Relaxed surfaces of CaCo2Pt2 (I4/mmm)

Miller indices refer to the conventional cell with roughly a = 4.0 Å, c = 11.7 Å. A slab's termination, or an adsorbate's site, needn't be the most stable one. Unless it was free, the lattice is the bulk crystal's, which may come from another functional.

A (112) slab (5 Ca, 10 Co and 10 Pt atoms, net moment 23.8 μB), relaxed in r2SCAN with the first 7 atoms held:
25
Lattice="5.4552 0 0 0 6.4428 0 0 0 25.9984" pbc="T T F"
Pt 2.728 5.304 11.075
Pt 0 1.808 12.452
Ca 2.728 2.979 12.999
Co 1.364 6.2 12.999
Co 4.091 6.2 12.999
Pt 0 4.149 13.546
Pt 2.728 0.653 14.923
Pt 0 4.015 7.447
Ca 2.728 5.267 7.985
Co 1.199 2.044 8.345
Co 4.256 2.044 8.345
Pt 0 6.355 8.438
Pt 2.728 2.948 10.021
Ca 0 4.167 10.448
Co 1.297 0.846 10.49
Co 4.159 0.846 10.49
Co 1.297 5.111 15.509
Co 4.159 5.111 15.509
Ca 0 1.79 15.551
Pt 2.728 3.009 15.977
Pt 0 6.045 17.561
Co 1.199 3.913 17.653
Co 4.256 3.913 17.653
Ca 2.728 0.69 18.014
Pt 0 1.942 18.551

A (101) slab (6 Ca, 12 Co and 12 Pt atoms, net moment 28.1 μB), relaxed in r2SCAN with the first 12 atoms held:
30
Lattice="6.4428 0 0 2.3095 7.361 0 0 0 26.0079" pbc="T T F"
Ca 5.288 0.362 11.173
Ca 6.443 4.043 11.173
Co 2.067 1.373 12.088
Co 3.221 5.054 12.088
Pt 4.118 2.751 12.599
Pt 5.272 6.431 12.599
Pt 6.459 2.016 13.409
Pt 7.613 5.697 13.409
Co 2.067 3.394 13.92
Co 3.221 7.075 13.92
Ca 4.133 0.725 14.835
Ca 5.288 4.405 14.835
Ca 2.527 7.284 7.725
Pt 5.376 2.402 8.843
Co 3.392 0.976 8.937
Co 4.462 4.662 8.857
Pt 6.455 6.04 8.906
Pt 1.222 1.756 9.692
Pt 2.293 5.261 9.71
Co 3.326 3.012 10.246
Co 4.343 6.743 10.265
Co 2.1 5.385 15.743
Co 0.808 1.755 15.762
Pt 2.911 3.012 16.316
Pt 4.15 6.867 16.298
Co 7.184 3.792 17.071
Pt 6.431 6.089 17.102
Co 6.114 0.106 17.151
Pt 5.2 2.365 17.165
Ca 3.916 4.844 18.283

A (103) slab (4 Ca, 8 Co and 8 Pt atoms, net moment 19.3 μB), relaxed in r2SCAN with the first 10 atoms held:
20
Lattice="3.8574 0 0 -1.9287 8.2188 0 0 0 24.6083" pbc="T T F"
Co 0 7.576 10.25
Pt 0 5.063 10.474
Ca 1.929 2.788 10.934
Pt 0 0.512 11.395
Co 1.929 6.218 11.619
Co 0 4.86 12.989
Pt 0 2.347 13.214
Ca 1.929 0.072 13.674
Pt 1.929 6.015 14.134
Co 1.929 3.502 14.359
Pt -0.038 7.51 7.731
Co 1.908 1.715 8.12
Ca 1.913 5.366 8.159
Pt -0.017 3.105 8.729
Co -0.041 0.467 8.86
Co 0.041 2.393 15.749
Pt 1.945 7.973 15.879
Ca 0.016 5.712 16.45
Co 1.949 1.145 16.489
Pt 1.967 3.569 16.877

A (110) slab (8 Ca, 16 Co and 16 Pt atoms, net moment 37.5 μB), relaxed in r2SCAN with the first 16 atoms held:
40
Lattice="5.4552 0 0 0 11.6739 0 0 0 25.9304" pbc="T T F"
Ca 2.728 0 11.601
Pt 0 1.292 11.601
Pt 2.728 4.545 11.601
Ca 0 5.837 11.601
Pt 2.728 7.129 11.601
Pt 0 10.382 11.601
Co 1.364 2.918 12.965
Co 4.091 2.918 12.965
Co 1.364 8.755 12.965
Co 4.091 8.755 12.965
Ca 0 0 14.329
Pt 2.728 1.292 14.329
Pt 0 4.545 14.329
Ca 2.728 5.837 14.329
Pt 0 7.129 14.329
Pt 2.728 10.382 14.329
Co 1.364 2.918 7.928
Co 4.091 2.918 7.928
Pt 2.728 1.13 8.809
Pt 0 4.707 8.809
Ca 2.728 5.961 8.774
Ca 0 11.55 8.774
Pt 0 7.241 8.958
Pt 2.728 10.27 8.958
Co 1.364 2.918 10.213
Co 4.091 2.918 10.213
Co 1.364 8.755 10.352
Co 4.091 8.755 10.352
Co 1.364 2.918 15.579
Co 4.091 2.918 15.579
Co 1.364 8.755 15.717
Co 4.091 8.755 15.717
Pt 0 1.404 16.973
Pt 2.728 4.433 16.973
Pt 2.728 6.967 17.122
Pt 0 10.544 17.122
Ca 2.728 0.124 17.157
Ca 0 5.713 17.157
Co 1.364 8.755 18.003
Co 4.091 8.755 18.003
